Relaxed structures: amorphous SiO2/HfO2 with an oxide layer of 75% Cs and 25% Sc

Each slab has the added oxide between SiO2 below and HfO2 above. Learned potentials melted, quenched and relaxed it. DFT then relaxed only its middle, for up to 12 steps.

A slab (Cs6Hf24O102Sc2Si24), relaxed in r2SCAN:
158
Lattice="10.5 0 0 0 10.5 0 0 0 30" pbc="T T F"
O 0.8 4.905 5.248
O 2.121 7.28 5.232
O 3.674 9.359 5.537
O 4.831 1.484 5.641
O 0.813 2.128 5.593
O 10.127 7.461 5.603
O 3.021 3.514 5.708
Si 0.868 6.426 5.815
O 6.137 9.443 5.872
Si 1.425 3.586 5.996
O 0.05 10.174 6.006
Si 4.831 10.38 6.115
Si 3.241 7.932 6.203
Si 4.372 2.923 6.397
O 5.405 4.219 6.381
O 4.287 6.705 6.388
O 6.742 6.724 6.624
Si 9.913 8.779 6.556
Si 0.687 0.964 6.743
O 8.355 8.876 6.786
Si 6.857 8.357 6.868
Si 5.452 5.758 6.995
O 1.055 6.288 7.434
O 2.126 0.716 7.486
O 1.073 3.748 7.571
O 2.691 8.242 7.721
O 4.603 10.493 7.708
O 4.023 2.496 7.94
O 10.264 1.556 7.967
O 0.096 8.623 8.019
Si 3.498 0.993 8.338
Si 1.317 7.613 8.324
Cs 7.45 1.254 8.36
O 6.269 8.581 8.354
O 5.309 5.519 8.601
Si 0.381 2.865 8.726
O 9.675 3.727 9.37
O 7.166 3.937 9.402
O 1.469 7.237 9.85
O 3.618 0.982 9.945
O 1.396 2.524 9.905
Si 5.728 4.57 9.863
Si 5.794 8.721 9.876
O 4.19 8.601 10.077
O 4.795 3.321 10.234
Si 8.485 4.326 10.29
O 6.188 10.224 10.39
O 8.449 5.877 10.649
O 6.718 7.8 10.772
O 1.952 4.887 10.915
Si 4.152 2.09 11.05
O 5.95 5.411 11.202
O 9.22 1.035 11.262
Si 1.652 3.373 11.309
Si 1.67 6.475 11.333
Si 7.199 6.477 11.594
Si 3.482 8.594 11.575
O 8.368 3.493 11.693
O 3.189 7.027 11.829
O 2.96 2.669 11.945
O 2.082 9.338 11.885
Si 5.863 10.418 11.982
O 5.249 1.427 12.056
Si 9.444 2.394 12.206
O 0.344 3.167 12.223
O 0.541 6.686 12.356
O 4.719 9.343 12.44
Si 8.847 0.172 12.649
O 7.26 10.26 12.78
O 9.889 9.492 12.88
O 7.304 6.603 13.129
Si 1.062 9.663 13.19
O 1.264 0.708 13.402
O 8.961 1.595 13.557
Cs 6.111 4.233 14.331
Cs 9.844 5.452 14.633
O 1.384 8.889 14.554
Cs 4.231 7.291 14.779
Sc 1.135 1.291 15.346
O 1.081 3.246 15.477
Cs 7.981 8.568 15.638
O 6.866 6.034 16.228
O 10.453 0.246 16.527
O 3.049 5.364 16.525
Sc 1.069 8.642 16.613
O 2.671 1.433 16.651
Hf 2.284 3.63 16.919
O 10.227 7.249 16.955
O 2.866 8.01 16.97
Cs 6.633 1.364 17.174
Hf 6.622 6.057 18.1
O 0.937 4.325 18.152
Hf 3.372 6.65 18.21
O 4.846 4.994 18.345
O 8.478 9.954 18.331
O 8.338 4.804 18.362
O 1.369 9.728 18.423
O 4.602 10.357 18.414
Hf 10.089 0.583 18.566
Hf 2.882 0.765 18.63
O 5.282 7.553 18.574
Hf 9.954 6.22 18.681
O 3.355 2.763 18.848
O 8.082 7.286 18.818
O 9.065 2.219 18.874
O 1.455 6.768 18.875
O 1.15 1.706 19.469
O 6.388 2.544 19.653
Hf 8.124 3.567 19.944
Hf 4.87 3.795 19.947
Hf 4.784 9.042 19.901
Hf 1.346 3.614 19.992
Hf 8.409 8.865 19.981
O 3.277 7.668 20.097
Hf 1.436 8.456 20.086
O 10.074 7.558 20.219
O 10.079 4.654 20.411
O 10.076 10.092 20.441
O 2.994 4.729 20.477
O 6.553 4.998 20.465
O 6.603 9.706 20.488
O 3.016 10.189 20.472
O 1.308 3.63 22.111
O 4.805 3.632 22.113
O 8.307 3.626 22.115
O 1.307 8.878 22.127
O 4.806 8.879 22.127
O 8.306 8.875 22.125
O 1.308 0.904 22.314
O 4.81 0.904 22.316
O 8.308 0.899 22.319
O 1.307 6.156 22.311
O 4.812 6.156 22.316
O 8.309 6.154 22.312
Hf 3.058 5.044 22.597
Hf 6.56 5.042 22.6
Hf 10.058 5.041 22.597
Hf 3.058 10.291 22.61
Hf 6.557 10.289 22.612
Hf 10.059 10.29 22.61
Hf 1.309 2.38 23.696
Hf 4.808 2.38 23.697
Hf 8.309 2.375 23.698
Hf 1.308 7.623 23.706
Hf 4.81 7.625 23.708
Hf 8.31 7.622 23.706
O 3.058 1.233 24.127
O 6.558 1.23 24.132
O 10.059 1.232 24.128
O 3.054 3.672 24.067
O 6.554 3.669 24.069
O 10.061 3.67 24.067
O 3.058 6.477 24.126
O 6.563 6.476 24.13
O 10.057 6.476 24.127
O 3.057 8.917 24.082
O 6.553 8.916 24.083
O 10.058 8.917 24.082

A slab (Cs6Hf24O102Sc2Si24), relaxed in r2SCAN:
158
Lattice="10.5 0 0 0 10.5 0 0 0 30" pbc="T T F"
O 8.537 1.519 5.227
O 7.318 6.586 5.329
O 7.627 9.33 5.263
O 8.149 4.062 5.502
O 9.685 7.836 5.459
O 0.241 3.421 5.569
O 1.026 5.926 5.733
Si 9.214 2.897 5.886
O 5.529 4.662 5.874
Si 8.112 7.9 5.893
Si 7.677 0.293 5.957
O 2.837 4.144 6.121
Si 7.079 5.138 6.063
Si 0.442 7.311 6.311
O 6.146 0.677 6.391
Si 1.261 4.443 6.371
O 1.574 8.473 6.577
Si 4.309 4.074 6.799
O 4.557 2.524 7.112
O 8.451 0.153 7.375
O 9.367 2.627 7.484
O 7.882 7.853 7.514
Si 5.653 1.527 7.71
O 7.405 5.312 7.655
O 10.353 6.924 7.762
O 3.285 7.091 7.875
O 0.984 4.418 7.99
Si 2.449 8.462 7.961
Si 8.473 1.536 8.244
O 4.376 4.827 8.234
O 7.002 2.208 8.313
O 3.362 9.729 8.309
Si 7.291 6.694 8.503
O 5.745 7.101 8.651
Si 4.351 6.326 8.81
O 5.144 0.812 9.028
O 1.676 2.068 9.194
O 1.462 8.383 9.214
Si 1.073 3.57 9.334
Si 0.104 7.54 9.322
O 8.923 0.939 9.665
Si 4.139 10.25 9.664
O 9.486 8.656 9.79
O 7.746 6.391 10.016
O 10.191 3.424 10.209
O 3.679 6.637 10.223
O 2.052 4.449 10.295
Si 9.571 10.156 10.445
Si 1.71 1.172 10.577
O 0.425 6.5 10.564
O 5.059 9.295 10.575
O 0.64 10.49 10.557
O 3.164 0.51 10.701
Si 1.386 5.447 11.391
Cs 6.337 2.799 11.65
Si 7.092 6.328 11.571
O 5.497 5.695 11.656
O 1.352 2.162 11.812
Si 0.005 3.115 11.806
Si 4.065 6.473 11.768
O 6.846 7.925 11.934
O 8.883 10.217 11.898
Si 5.521 8.846 12.086
O 2.631 5.927 12.35
O 0.448 4.566 12.411
O 9.33 2.31 12.517
O 7.996 5.494 12.507
O 4.307 7.847 12.575
Si 9.068 0.788 13.153
O 5.656 9.987 13.164
O 7.657 0.965 13.872
Cs 9.491 7.423 13.915
O 10.21 0.295 14.109
O 5.253 1.912 14.172
Si 6.11 0.611 14.335
Cs 3.035 2.9 15.508
Cs 3.764 8.259 15.658
O 6.206 10.412 15.783
Sc 10.008 10.29 16.07
O 8.67 8.852 16.325
O 1.452 10.078 16.41
Cs 7.279 3.268 16.461
O 4.713 4.543 17.061
O 9.223 1.004 17.32
Hf 7.116 9.546 17.394
O 5.781 8.164 17.646
O 3.861 1.097 17.71
Hf 2.151 0.226 18.087
Cs 0.259 4.825 18.206
O 1.104 1.926 18.818
Hf 4.787 4.616 18.929
O 3.155 9.14 18.913
O 8.433 9.723 19.085
O 6.002 10.356 19.066
O 6.101 2.988 19.285
O 3.408 6.201 19.263
O 0.662 9.815 19.304
Hf 9.713 1.064 19.355
O 8.952 2.887 19.392
O 6.051 6.174 19.368
O 8.944 6.601 19.362
Hf 4.701 7.861 19.375
Hf 4.722 1.434 19.5
O 3.471 3.143 19.562
Sc 9.727 8.291 19.846
O 3.044 0.786 20.546
Hf 1.857 2.56 20.686
Hf 7.487 6.48 20.732
Hf 7.494 2.833 20.772
Hf 7.133 9.931 20.796
Hf 2.052 9.433 20.878
O 8.397 0.991 20.985
O 1.44 4.556 20.967
O 5.839 8.22 21.022
O 7.944 4.657 21.244
O 3.309 7.924 21.183
O 5.802 1.149 21.273
O 0.471 1.183 21.251
O 4.634 4.813 21.32
Hf 2.978 5.891 21.254
O 0.596 8.118 21.305
O 8.352 8.302 21.259
O 1.648 2.867 22.915
O 6.895 2.872 22.894
O 1.646 6.371 22.918
O 6.893 6.376 22.897
O 1.647 9.874 22.916
O 6.893 9.882 22.893
O 4.366 2.874 23.098
O 9.62 2.869 23.102
O 4.364 6.375 23.094
O 9.621 6.372 23.105
O 4.364 9.875 23.096
O 9.62 9.871 23.1
Hf 0.238 1.12 23.397
Hf 5.483 1.125 23.377
Hf 0.235 4.62 23.399
Hf 5.482 4.625 23.378
Hf 0.236 8.123 23.399
Hf 5.481 8.127 23.375
Hf 2.902 2.871 24.497
Hf 8.143 2.87 24.483
Hf 2.903 6.373 24.497
Hf 8.144 6.373 24.484
Hf 2.902 9.873 24.498
Hf 8.144 9.874 24.481
O 6.851 8.132 24.847
O 1.607 1.124 24.874
O 4.052 1.122 24.914
O 6.851 1.129 24.853
O 9.293 1.119 24.916
O 1.606 4.622 24.874
O 4.05 4.624 24.912
O 6.85 4.627 24.851
O 9.29 4.62 24.915
O 1.607 8.124 24.874
O 4.051 8.123 24.913
O 9.291 8.123 24.917

A slab (Cs6Hf24O102Sc2Si24), relaxed in r2SCAN:
158
Lattice="10.5 0 0 0 10.5 0 0 0 30" pbc="T T F"
O 0.289 7.352 5.25
O 8.168 8.371 5.248
O 7.539 0.433 5.408
O 5.524 9.154 5.38
O 8.546 5.795 5.458
O 2.95 8.216 5.455
O 7.878 3.098 5.784
Si 9.219 7.242 5.783
Si 7.068 9.426 5.85
O 3.415 0.221 6.11
Si 4.06 9.236 6.109
O 9.895 1.526 6.177
O 10.325 4.081 6.155
Si 1.636 7.568 6.176
Si 8.265 1.59 6.285
O 1.94 2.366 6.303
Si 8.732 4.411 6.276
Si 0.412 2.685 6.72
O 2.099 6.208 6.949
Si 2.875 1.327 7.154
O 9.375 7.399 7.4
O 1.203 8.597 7.366
O 7.112 9.356 7.482
O 4.313 8.902 7.66
O 4.19 2.051 7.8
O 8.316 4.594 7.82
O 7.849 1.303 7.864
O 9.588 9.929 8.114
Si 10.303 8.498 8.164
O 1.874 0.763 8.344
O 0.317 2.795 8.349
O 5.764 4.244 8.349
O 3.12 4.274 8.374
Si 2.657 5.803 8.424
Si 8.041 10.284 8.449
Si 4.426 3.384 8.703
O 3.954 6.67 8.879
Si 7.229 4.508 9.001
Si 4.143 8.271 9.135
Si 1.003 1.734 9.38
O 1.408 5.831 9.425
O 7.305 5.976 9.738
O 10.436 8.011 9.69
O 5.447 8.612 10.046
O 2.841 8.725 9.977
O 7.554 10.154 9.958
O 7.538 3.415 10.176
O 10.485 0.813 10.255
O 4.486 3.098 10.277
Si 0.496 6.675 10.426
O 1.832 2.53 10.531
O 5.234 0.645 10.806
Si 6.183 9.849 10.777
O 9.739 5.767 10.904
Si 8.158 6.14 11.104
Si 4.822 2.061 11.455
O 8.178 7.649 11.642
Si 2.399 8.507 11.558
O 1.429 7.147 11.653
Si 0.202 0.285 11.78
Si 7.526 3.41 11.839
O 1.382 9.71 11.873
Si 1.993 2.529 12.184
O 7.501 5.078 12.161
O 6.024 2.779 12.291
O 6.714 9.618 12.302
O 9.332 10.088 12.277
O 3.523 1.83 12.396
Cs 4.291 5.649 12.506
O 3.6 8.369 12.545
Si 8.2 8.971 12.577
O 0.82 1.478 12.721
O 8.629 2.706 12.672
O 1.981 3.868 12.992
Cs 10.088 5.115 13.922
O 8.37 8.554 14.095
Cs 3.861 9.939 14.692
Cs 7.297 1.215 14.807
O 10.482 7.447 15.841
Cs 0.189 2.099 15.933
Hf 8.563 8.13 16.006
O 3.78 6.969 16.121
O 6.383 8.696 16.087
O 8.047 3.615 16.46
Cs 3.939 3.75 16.572
O 7.57 6.509 16.718
Hf 1.8 7.198 16.652
O 1.232 5.098 16.933
Hf 5.559 7.302 17.064
O 8.802 9.732 17.066
O 1.79 9.129 17.251
Hf 8.028 4.786 17.873
O 5.93 5.532 18.285
O 2.657 1.328 18.54
O 9.566 6.347 18.625
O 2.231 6.651 18.555
O 10.201 1.061 18.651
O 9.683 3.792 18.842
Hf 0.727 5.141 18.83
O 5.045 8.225 18.789
O 6.493 0.351 18.938
Hf 1.422 10.204 18.857
Sc 8.601 10.273 18.909
O 7.195 3.61 19.482
O 10.283 9.077 19.576
O 1.468 3.592 19.976
O 2.738 9.232 20.02
O 4.658 3.417 20.145
O 7.681 8.752 20.073
Hf 5.778 9.459 20.064
Sc 6.316 1.994 20.198
Hf 2.958 2.245 20.244
Hf 10.042 2.303 20.167
Hf 5.989 5.085 20.177
Hf 2.765 7.351 20.295
Hf 9.334 7.473 20.261
O 8.26 1.237 20.66
O 0.889 6.437 20.704
O 4.623 0.754 20.774
O 1.137 1.087 20.779
O 7.805 6.057 20.76
O 4.416 6.261 20.775
O 2.741 2.268 22.4
O 6.238 2.265 22.399
O 9.741 2.263 22.398
O 2.734 7.516 22.394
O 6.24 7.514 22.396
O 9.743 7.513 22.396
O 2.739 4.99 22.59
O 6.241 4.988 22.59
O 9.74 4.985 22.586
O 2.741 10.242 22.591
O 6.24 10.238 22.588
O 9.74 10.238 22.587
Hf 0.991 0.858 22.881
Hf 4.491 0.859 22.883
Hf 7.991 0.856 22.881
Hf 0.989 6.108 22.878
Hf 4.49 6.106 22.878
Hf 7.992 6.105 22.879
Hf 2.74 3.522 23.983
Hf 6.24 3.521 23.982
Hf 9.74 3.521 23.981
Hf 2.739 8.77 23.979
Hf 6.239 8.771 23.978
Hf 9.74 8.77 23.979
O 4.486 7.481 24.346
O 7.992 7.479 24.349
O 0.99 2.23 24.354
O 4.491 2.231 24.355
O 7.99 2.229 24.35
O 0.988 4.672 24.408
O 4.489 4.672 24.408
O 7.991 4.671 24.409
O 0.989 7.479 24.352
O 0.989 9.921 24.408
O 4.49 9.921 24.408
O 7.989 9.92 24.407

A slab (Cs6Hf24O102Sc2Si24), relaxed in r2SCAN:
158
Lattice="10.5 0 0 0 10.5 0 0 0 30" pbc="T T F"
O 8.62 4.161 5.153
O 5.714 4.137 5.345
O 0.747 5.16 5.311
O 2.702 7.331 5.438
O 5.277 7.773 5.625
O 3.892 2.138 5.773
Si 7.195 4.681 5.823
O 7.341 6.293 5.762
Si 10.064 4.243 5.973
Si 2.022 5.938 6.028
O 3.81 9.864 5.95
O 3.202 4.806 6.061
Si 4.367 3.67 6.196
Si 3.845 8.242 6.193
O 0.061 2.708 6.322
O 7.486 8.92 6.411
Si 6.628 7.547 6.479
O 9.301 0.423 6.591
Si 3.911 0.792 6.731
Si 8.727 9.537 7.242
O 9.757 8.275 7.324
Si 9.943 1.676 7.446
O 7.202 4.192 7.361
O 9.688 4.899 7.424
O 1.394 6.51 7.41
O 2.667 0.768 7.742
O 5.21 1.019 7.727
O 4.679 3.568 7.785
O 3.847 7.892 7.797
O 6.277 7.185 8.046
Si 0.535 7.675 8.131
Si 8.517 4.153 8.281
O 8.979 2.593 8.398
O 1.433 8.998 8.375
O 0.371 0.977 8.577
Si 5.148 2.332 8.713
O 8.257 10.079 8.693
Si 1.675 0.043 8.778
Si 4.896 7.31 8.903
O 6.484 2.781 9.495
O 8.127 5.047 9.507
O 4.205 6.002 9.573
O 10.476 7.104 9.552
O 4.05 2.023 9.817
O 5.476 8.104 10.192
O 2.179 0.012 10.294
Si 8.269 10.254 10.342
O 1.807 5.663 10.614
Sc 0.153 2.826 10.742
O 1.954 2.866 10.809
O 9.711 0.244 10.916
O 7.284 0.902 10.947
Si 3.381 5.658 10.947
Si 0.42 6.436 10.994
O 7.835 8.841 11.014
Si 6.68 2.405 11.077
Si 8.218 5.06 11.094
Si 3.659 2.597 11.296
O 9.865 5.052 11.274
Si 6.62 7.838 11.331
O 7.302 6.324 11.546
O 7.728 3.593 11.631
O 3.825 4.24 11.566
Si 2.473 0.019 11.902
O 5.359 2.441 11.941
O 3.714 6.691 12.135
O 3.187 1.404 12.34
O 0.393 7.274 12.285
O 3.441 9.301 12.301
O 10.268 2.193 12.497
Si 10.087 0.561 12.554
O 5.804 8.117 12.7
O 1.066 10.368 12.666
Si 4.138 8.014 12.991
O 9.065 0.064 13.626
Cs 1.736 4.104 13.972
Cs 5.915 5.363 14.503
O 3.958 7.847 14.541
Cs 0.46 8.512 14.787
Cs 6.608 9.93 14.793
O 1.292 1.287 15.439
Cs 8.931 2.375 15.624
O 8.205 7.575 15.748
O 3.566 3.323 16.753
Hf 1.979 2.076 16.988
O 0.654 3.563 17.064
O 7.359 5.056 17.166
Hf 8.079 6.856 17.427
Cs 3.641 8.513 17.476
O 9.804 6.012 18.398
O 6.505 7.947 18.405
O 1.689 0.389 18.465
Hf 3.904 4.126 18.556
O 9.046 0.502 18.678
O 9.139 8.407 18.701
O 5.795 0.156 18.762
O 2.339 5.559 18.769
O 5.523 2.933 18.873
O 9.036 3.346 18.858
Hf 0.358 4.341 18.858
O 2.231 2.946 19.014
Sc 7.116 4.289 18.99
O 5.29 5.561 18.954
Hf 7.438 9.715 19.188
Hf 0.122 9.837 19.181
O 7.652 5.939 20.143
Hf 5.881 7.043 20.17
Hf 5.683 1.534 20.27
Hf 9.026 1.957 20.319
Hf 9.467 6.955 20.293
Hf 1.975 1.583 20.384
O 3.891 7.505 20.498
O 3.81 0.979 20.623
O 0.195 0.59 20.678
O 7.469 0.586 20.695
O 0.348 3.12 20.717
O 0.504 5.738 20.663
Hf 2.549 5.975 20.716
O 0.323 8.491 20.687
O 7.317 3.116 20.789
O 3.657 4.263 20.787
O 7.33 8.472 20.8
O 2.106 2.08 22.413
O 5.605 2.085 22.411
O 9.113 2.08 22.413
O 2.11 7.329 22.421
O 5.608 7.333 22.419
O 9.117 7.328 22.422
O 2.108 4.607 22.614
O 5.609 4.612 22.606
O 9.11 4.608 22.611
O 2.105 9.857 22.616
O 5.607 9.859 22.61
O 9.11 9.855 22.615
Hf 0.359 3.495 22.899
Hf 3.859 3.497 22.895
Hf 7.358 3.498 22.894
Hf 0.359 8.743 22.907
Hf 3.855 8.745 22.903
Hf 7.357 8.746 22.903
Hf 2.106 0.834 24.001
Hf 5.606 0.835 23.995
Hf 9.107 0.832 23.999
Hf 2.109 6.08 24.005
Hf 5.61 6.081 24.001
Hf 9.112 6.079 24.004
O 0.356 2.128 24.375
O 3.856 2.13 24.369
O 7.355 2.128 24.365
O 0.358 4.933 24.427
O 3.862 4.934 24.423
O 7.359 4.935 24.422
O 0.362 7.375 24.384
O 3.857 7.377 24.377
O 7.36 7.377 24.375
O 0.355 10.187 24.429
O 3.857 10.189 24.425
O 7.355 10.188 24.423

A slab (Cs6Hf24O102Sc2Si24), relaxed in r2SCAN:
158
Lattice="10.5 0 0 0 10.5 0 0 0 30" pbc="T T F"
O 6.755 5.609 5.311
O 3.919 6.022 5.302
O 9.316 6.219 5.319
O 10.026 8.776 5.318
O 8.464 3.611 5.486
O 1.366 6.71 5.484
O 8.96 0.891 5.7
Si 8.218 5.173 5.885
Si 10.4 7.28 5.886
O 2.693 2.35 5.998
Si 5.292 5.45 5.985
O 5.055 3.831 6.053
O 0.951 0.298 6.166
Si 9.948 10.167 6.168
Si 2.692 6.386 6.336
Si 8.991 2.382 6.405
O 4.995 1.237 6.693
Si 4.161 2.634 6.67
O 0.071 2.704 6.677
Si 1.38 1.749 6.764
O 3.12 7.67 7.23
O 5.299 9.043 7.304
O 2.547 5.173 7.429
O 5.401 6.365 7.352
O 8.339 5.241 7.504
O 10.437 7.407 7.517
O 9.418 9.768 7.666
Si 5.199 0.071 7.819
O 8.08 2.36 7.759
Si 4.609 7.704 7.887
O 3.86 3.095 8.192
O 1.715 1.569 8.327
O 6.625 0.3 8.527
Si 9.597 8.398 8.516
O 3.906 0.121 8.797
Si 3.162 4.442 8.757
O 8.208 7.57 8.786
Si 8.342 5.941 8.945
Si 7.595 1.515 9.048
Si 2.784 1.063 9.498
O 4.456 7.751 9.506
O 4.244 5.233 9.646
O 1.902 4.155 9.75
O 7.068 5.345 9.8
O 9.659 5.519 9.787
O 6.931 2.7 9.934
O 10.371 8.501 9.913
O 8.73 0.855 9.968
O 3.64 2.119 10.453
O 1.936 0.208 10.574
Si 4.097 6.592 10.596
Si 6.978 4.05 10.809
O 2.482 6.395 11.053
Si 1.947 4.862 11.207
Si 9.579 5.388 11.404
Si 9.973 8.428 11.487
Si 8.775 0.594 11.599
Si 4.232 2.894 11.728
O 5.595 3.821 11.676
O 8.729 9.421 11.74
O 8.303 4.418 11.782
O 0.491 4.75 11.913
O 4.918 6.679 11.942
Si 1.184 0.124 12.008
O 10.325 0.998 11.993
O 9.545 6.923 11.985
O 3.087 4.065 12.112
O 0.765 9.047 12.269
O 7.67 1.252 12.466
O 4.363 1.876 12.963
O 2.07 0.679 13.214
Sc 4.205 5.457 13.53
Cs 6.381 9.182 13.457
Si 3.189 1.502 14.086
O 2.667 2.858 14.731
O 2.832 5.914 14.737
Cs 10.293 3.022 14.805
Cs 6.655 2.236 14.948
O 5.032 4.536 14.936
O 3.754 0.485 15.195
Cs 0.373 7.541 15.176
O 8.004 8.394 15.773
Hf 3.178 4.356 16.15
Cs 4.553 7.952 16.627
O 0.994 1.552 16.83
O 1.362 4.752 16.827
Cs 7.277 5.371 16.877
O 6.912 0.399 17.04
Hf 2.74 0.623 17.021
O 1.948 9.278 17.148
Hf 8.012 9.269 17.466
O 3.192 2.644 17.609
O 4.167 5.181 17.687
O 4.401 0.107 18.243
O 5.85 3.088 18.212
O 9.772 10.036 18.238
O 9.982 3.744 18.389
O 10.186 7.172 18.43
Hf 1.101 2.511 18.603
Sc 0.925 5.473 18.637
O 7.517 7.706 18.611
Hf 6.203 1.219 18.736
O 2.263 6.997 18.785
Hf 0.967 8.761 18.826
O 1.925 0.665 19.133
Hf 4.242 3.854 19.177
O 2.147 3.989 19.491
O 7.317 10.121 19.517
O 7.839 2.038 19.765
O 7.727 5.3 19.826
Hf 9.052 0.289 20.04
Hf 8.865 3.739 20.047
Hf 8.786 6.996 19.953
Hf 3.572 0.024 20.098
Hf 3.696 7.252 20.151
O 4.759 1.77 20.346
O 2.317 8.898 20.345
O 10.349 1.965 20.386
O 4.681 5.498 20.417
O 4.855 8.848 20.431
O 10.231 5.444 20.491
O 10 8.897 20.506
O 3.702 0.159 22.144
O 8.952 0.164 22.142
O 3.706 3.659 22.145
O 8.956 3.665 22.143
O 3.708 7.165 22.147
O 8.959 7.157 22.145
O 0.977 0.158 22.338
O 6.227 0.16 22.341
O 0.981 3.659 22.34
O 6.231 3.66 22.339
O 0.986 7.158 22.338
O 6.233 7.158 22.34
Hf 5.113 1.91 22.628
Hf 10.363 1.909 22.625
Hf 5.117 5.409 22.629
Hf 10.365 5.41 22.629
Hf 5.114 8.908 22.629
Hf 10.366 8.907 22.625
Hf 2.448 0.158 23.727
Hf 7.698 0.16 23.726
Hf 2.448 3.657 23.728
Hf 7.7 3.66 23.728
Hf 2.452 7.158 23.73
Hf 7.702 7.158 23.729
O 3.74 1.909 24.097
O 8.99 1.912 24.094
O 3.743 5.407 24.098
O 8.994 5.409 24.1
O 3.743 8.91 24.102
O 8.992 8.911 24.093
O 1.299 1.907 24.154
O 6.55 1.911 24.155
O 1.302 5.409 24.158
O 6.553 5.409 24.157
O 1.301 8.907 24.154
O 6.552 8.908 24.155

A slab (Cs6Hf24O102Sc2Si24), relaxed in r2SCAN:
158
Lattice="10.5 0 0 0 10.5 0 0 0 30" pbc="T T F"
O 10.09 9.16 5.209
O 9.346 1.275 5.293
O 10.116 6.56 5.278
O 9.196 4.045 5.424
O 2.081 8.043 5.518
Si 0.441 7.893 5.79
O 7.469 5.895 5.959
Si 9.2 10.285 5.985
Si 9.087 5.543 6.07
O 4.703 9.292 6.109
O 7.614 9.796 6.081
Si 9.341 2.633 6.214
O 5.853 1.203 6.275
O 4.55 5.86 6.265
Si 3.198 8.731 6.59
Si 6.062 10.117 6.62
O 5.995 3.833 6.736
Si 6.083 5.442 6.732
O 0.166 2.857 7.116
Si 6.465 2.39 7.218
O 8.076 2.392 7.193
O 2.293 9.936 7.185
O 0.282 7.858 7.432
O 10.027 10.475 7.39
O 1.754 5.787 7.533
Si 3.392 6.002 7.466
O 9.614 5.577 7.646
O 3.493 7.612 7.743
Si 1.002 10.329 8.084
O 6.267 6.156 8.175
Si 0.398 6.431 8.242
O 6.15 9.936 8.237
O 3.85 4.76 8.436
O 1.461 1.271 8.665
O 6.029 2.026 8.736
Si 0.568 2.601 8.658
O 1.463 3.777 9.253
Si 6.322 0.554 9.448
O 1.049 9.365 9.377
Si 5.437 5.947 9.546
O 9.774 2.325 9.61
Si 2.94 4.104 9.742
O 0.418 6.505 9.822
O 7.862 0.496 10.05
O 3.866 2.821 10.136
O 5.816 4.663 10.346
O 5.102 0.209 10.439
O 4.965 7.181 10.394
Si 9.193 1.24 10.686
O 3.077 5.142 10.889
Si 5.091 3.377 11.047
Si 1.102 9.675 10.963
O 10.398 0.27 11.184
O 6.411 2.472 11.209
O 2.598 10.189 11.417
Si 0.16 6.772 11.452
O 9.054 6.663 11.654
O 0.691 8.313 11.721
Si 4.206 10.34 11.746
O 8.788 2.039 12.053
Si 5.091 7.378 12.106
O 6.609 6.914 12.348
O 4.845 8.967 12.305
Si 7.466 2.905 12.387
O 7.764 4.474 12.433
O 0.91 5.784 12.441
O 4.564 3.575 12.589
Si 7.979 6.112 12.781
O 4.458 0.981 12.869
Sc 2.739 5.154 12.97
O 4.073 6.607 13.037
Si 4.998 2.324 13.648
O 6.671 2.358 13.7
O 8.372 6.299 14.279
O 2.337 4.264 14.636
Cs 9.907 3.892 14.839
O 4.478 2.532 15.084
Cs 9.38 8.929 15.251
O 2.134 1.062 15.878
Cs 5.733 0.065 16.218
Hf 2.652 2.906 16.17
Cs 5.825 6.486 16.471
Cs 1.806 6.527 16.783
O 1.025 3.522 17.238
Sc 2.218 10.119 17.212
O 7.586 8.629 17.307
O 3.76 8.946 17.407
O 0.614 9.06 17.542
O 3.887 3.062 17.673
Cs 7.495 3.284 18.069
O 9.544 5.114 19.001
O 5.641 7.603 19.144
Hf 0.543 3.787 19.191
O 5.501 4.88 19.23
O 2.298 5.133 19.209
Hf 7.342 8.85 19.166
O 5.76 10.217 19.184
O 2.288 10.424 19.205
O 2.249 7.841 19.43
O 9.176 9.873 19.422
Hf 4.062 8.782 19.491
O 9.947 2.185 19.598
Hf 3.844 3.773 19.556
Hf 0.572 9.05 19.562
O 2.023 2.733 20.134
O 7.743 7.252 20.355
O 7.417 1.956 20.494
O 4.339 2.059 20.545
Hf 5.821 6.157 20.706
O 0.196 7.414 20.696
Hf 9.089 0.874 20.788
Hf 9.202 5.936 20.791
Hf 2.221 6.332 20.834
Hf 5.884 0.829 20.874
Hf 2.48 1.009 20.878
O 4.056 7.331 21.013
O 0.6 10.402 21.214
O 0.525 4.842 21.252
O 3.923 4.863 21.329
O 7.482 4.925 21.338
O 7.456 10.006 21.33
O 4.007 10.082 21.256
O 2.25 0.798 22.945
O 5.762 0.792 22.95
O 9.262 0.797 22.947
O 2.245 6.045 22.942
O 5.761 6.042 22.944
O 9.249 6.048 22.945
O 2.251 3.522 23.136
O 5.753 3.516 23.134
O 9.251 3.521 23.138
O 2.256 8.772 23.132
O 5.758 8.769 23.137
O 9.257 8.77 23.142
Hf 0.5 4.64 23.426
Hf 4.002 4.635 23.424
Hf 7.502 4.639 23.428
Hf 0.506 9.892 23.429
Hf 4.007 9.888 23.429
Hf 7.509 9.888 23.431
Hf 2.251 2.055 24.527
Hf 5.754 2.054 24.529
Hf 9.254 2.054 24.529
Hf 2.253 7.305 24.523
Hf 5.756 7.302 24.526
Hf 9.255 7.302 24.53
O 0.507 0.764 24.903
O 4.004 0.763 24.896
O 7.51 0.764 24.9
O 0.5 6.014 24.898
O 4.003 6.012 24.888
O 7.504 6.013 24.902
O 0.501 3.206 24.956
O 4.003 3.204 24.954
O 7.5 3.205 24.958
O 0.509 8.455 24.956
O 4.004 8.452 24.954
O 7.504 8.454 24.959
